Relaxed surfaces of CZr2N (P4/nmm)

Miller indices refer to the conventional cell with roughly a = 3.3 Å, c = 9.3 Å. A slab's termination, or an adsorbate's site, needn't be the most stable one. Unless it was free, the lattice is the bulk crystal's, which may come from another functional.

A (110) slab (8 C, 8 N and 16 Zr atoms), relaxed in RPBE:
32
Lattice="4.6729 0 0 0 9.3831 0 0 0 22.0093" pbc="T T F"
C 0 1.215 7.437
C 2.336 8.168 7.437
Zr 2.336 1.172 7.571
N 2.336 3.556 7.568
N 0 5.827 7.568
Zr 0 8.211 7.571
Zr 0 3.492 7.656
Zr 2.336 5.891 7.656
C 2.336 1.192 9.788
N 0 3.543 9.785
N 2.336 5.84 9.785
C 0 8.192 9.788
Zr 0 1.134 9.856
Zr 2.336 3.449 9.887
Zr 0 5.934 9.887
Zr 2.336 8.249 9.856
Zr 0 3.449 12.123
Zr 2.336 5.934 12.123
Zr 2.336 1.134 12.154
C 0 1.192 12.221
N 2.336 3.543 12.225
N 0 5.84 12.225
Zr 0 8.249 12.154
C 2.336 8.192 12.221
Zr 0 1.172 14.438
Zr 2.336 3.492 14.354
N 0 3.556 14.441
N 2.336 5.827 14.441
Zr 0 5.891 14.354
Zr 2.336 8.211 14.438
C 2.336 1.215 14.573
C 0 8.168 14.573

A (110) slab with H added as an adsorbate (16 C, 1 H, 16 N and 32 Zr atoms), relaxed in RPBE with the first 32 atoms held:
65
Lattice="9.3458 0 0 0 9.3831 0 0 0 22.0093" pbc="T T F"
C 0 1.215 6.187
C 4.673 1.215 6.187
C 2.336 8.168 6.187
C 7.009 8.168 6.187
Zr 2.336 1.172 6.321
Zr 7.009 1.172 6.321
N 2.336 3.556 6.318
N 7.009 3.556 6.318
N 0 5.827 6.318
N 4.673 5.827 6.318
Zr 0 8.211 6.321
Zr 4.673 8.211 6.321
Zr 0 3.492 6.406
Zr 4.673 3.492 6.406
Zr 2.336 5.891 6.406
Zr 7.009 5.891 6.406
C 2.336 1.192 8.538
C 7.009 1.192 8.538
N 0 3.543 8.535
N 4.673 3.543 8.535
N 2.336 5.84 8.535
N 7.009 5.84 8.535
C 0 8.192 8.538
C 4.673 8.192 8.538
Zr 0 1.134 8.606
Zr 4.673 1.134 8.606
Zr 2.336 3.449 8.637
Zr 7.009 3.449 8.637
Zr 0 5.934 8.637
Zr 4.673 5.934 8.637
Zr 2.336 8.249 8.606
Zr 7.009 8.249 8.606
Zr 2.345 1.137 10.906
Zr 7.003 1.138 10.907
Zr 0.002 3.472 10.854
Zr 4.674 3.459 10.861
Zr 2.343 5.919 10.871
Zr 7.004 5.916 10.87
Zr 4.67 8.248 10.896
Zr 9.343 8.257 10.923
C 0.001 1.2 10.977
C 4.674 1.193 10.97
N 2.341 3.542 10.973
N 7.008 3.542 10.974
N 0.002 5.835 10.989
N 4.673 5.838 10.973
C 2.33 8.191 10.985
C 7.013 8.191 10.983
Zr 2.371 3.497 13.097
Zr 6.98 3.498 13.098
Zr 0.006 5.809 13.092
Zr 4.676 5.878 13.096
Zr 0.005 1.24 13.175
Zr 4.675 1.178 13.186
N 0.004 3.551 13.197
N 4.675 3.552 13.202
N 2.344 5.813 13.197
N 7.009 5.814 13.201
Zr 2.384 8.212 13.185
Zr 6.961 8.21 13.18
C 2.343 1.217 13.326
C 7.01 1.217 13.327
C 4.679 8.169 13.331
C 0.012 8.147 13.401
H 9.088 8.523 14.437

A (110) slab with H added as an adsorbate (16 C, 1 H, 16 N and 32 Zr atoms), relaxed in RPBE with the first 32 atoms held:
65
Lattice="9.3458 0 0 0 9.3831 0 0 0 22.0093" pbc="T T F"
C 0 1.215 6.187
C 4.673 1.215 6.187
C 2.336 8.168 6.187
C 7.009 8.168 6.187
Zr 2.336 1.172 6.321
Zr 7.009 1.172 6.321
N 2.336 3.556 6.318
N 7.009 3.556 6.318
N 0 5.827 6.318
N 4.673 5.827 6.318
Zr 0 8.211 6.321
Zr 4.673 8.211 6.321
Zr 0 3.492 6.406
Zr 4.673 3.492 6.406
Zr 2.336 5.891 6.406
Zr 7.009 5.891 6.406
C 2.336 1.192 8.538
C 7.009 1.192 8.538
N 0 3.543 8.535
N 4.673 3.543 8.535
N 2.336 5.84 8.535
N 7.009 5.84 8.535
C 0 8.192 8.538
C 4.673 8.192 8.538
Zr 0 1.134 8.606
Zr 4.673 1.134 8.606
Zr 2.336 3.449 8.637
Zr 7.009 3.449 8.637
Zr 0 5.934 8.637
Zr 4.673 5.934 8.637
Zr 2.336 8.249 8.606
Zr 7.009 8.249 8.606
Zr 7.009 1.141 10.912
Zr 2.336 1.157 10.923
Zr 0.044 3.455 10.898
Zr 4.629 3.455 10.898
Zr 2.336 5.904 10.904
Zr 7.009 5.921 10.888
Zr 0.005 8.246 10.911
Zr 4.668 8.246 10.911
C 0.002 1.194 10.977
C 4.671 1.194 10.977
N 7.009 3.542 10.978
N 2.336 3.551 10.953
N 0.001 5.839 10.983
N 4.672 5.839 10.983
C 2.336 8.191 10.969
C 7.009 8.189 10.973
Zr 7.009 3.491 13.105
Zr 0.011 5.889 13.123
N 2.336 5.866 13.139
Zr 4.662 5.889 13.123
Zr 4.675 1.169 13.199
Zr 9.344 1.169 13.199
N 4.685 3.544 13.18
N 9.334 3.544 13.18
N 7.009 5.827 13.191
Zr 2.336 8.21 13.185
Zr 7.009 8.203 13.192
C 2.336 1.198 13.323
C 7.009 1.212 13.315
C 0 8.164 13.319
C 4.673 8.164 13.319
Zr 2.336 3.478 13.356
H 2.336 3.816 15.269
